Relaxed crystal structures

LuSc4N5 (R-3m), relaxed in r2SCAN:
{"group": "R-3m", "cell": {"a": 3.216, "c": 39.369}, "sites": [["Lu", "3a", 0, 0, 0], ["Sc", "6c", 0, 0, 0.4015], ["Sc", "6c", 0, 0, 0.1995], ["N", "6c", 0, 0, 0.2981], ["N", "6c", 0, 0, 0.101], ["N", "3b", 0, 0, 0.5]]}

Lu3HfCN3 (R3m), relaxed in r2SCAN:
{"group": "R3m", "cell": {"a": 3.33, "c": 32.756}, "sites": [["Hf", "3a", 0, 0, 0], ["C", "3a", 0, 0, 0.37], ["Lu", "3a", 0, 0, 0.7493], ["N", "3a", 0, 0, 0.1248], ["Lu", "3a", 0, 0, 0.4993], ["N", "3a", 0, 0, 0.8751], ["Lu", "3a", 0, 0, 0.2497], ["N", "3a", 0, 0, 0.6251]]}

LuMgHfN3 (Imm2), relaxed in r2SCAN:
{"group": "Imm2", "cell": {"a": 4.52, "b": 3.244, "c": 9.764}, "sites": [["Lu", "2a", 0, 0, 0], ["Mg", "2a", 0, 0, 0.3314], ["Hf", "2a", 0, 0, 0.6711], ["N", "2b", 0, 0.5, 0.1696], ["N", "2b", 0, 0.5, 0.5182], ["N", "2b", 0, 0.5, 0.8281]]}

LuSc3N4 (R-3m), relaxed in r2SCAN:
{"group": "R-3m", "cell": {"a": 3.225, "c": 31.578}, "sites": [["Lu", "3a", 0, 0, 0], ["Sc", "6c", 0, 0, 0.2484], ["Sc", "3b", 0, 0, 0.5], ["N", "6c", 0, 0, 0.3772], ["N", "6c", 0, 0, 0.1258]]}

LuSiCN (R-3m), relaxed in r2SCAN:
{"group": "R-3m", "cell": {"a": 3.275, "c": 31.546}, "sites": [["Lu", "3a", 0, 0, 0], ["Lu", "3b", 0, 0, 0.5], ["Si", "6c", 0, 0, 0.2421], ["N", "6c", 0, 0, 0.294], ["C", "6c", 0, 0, 0.1174]]}
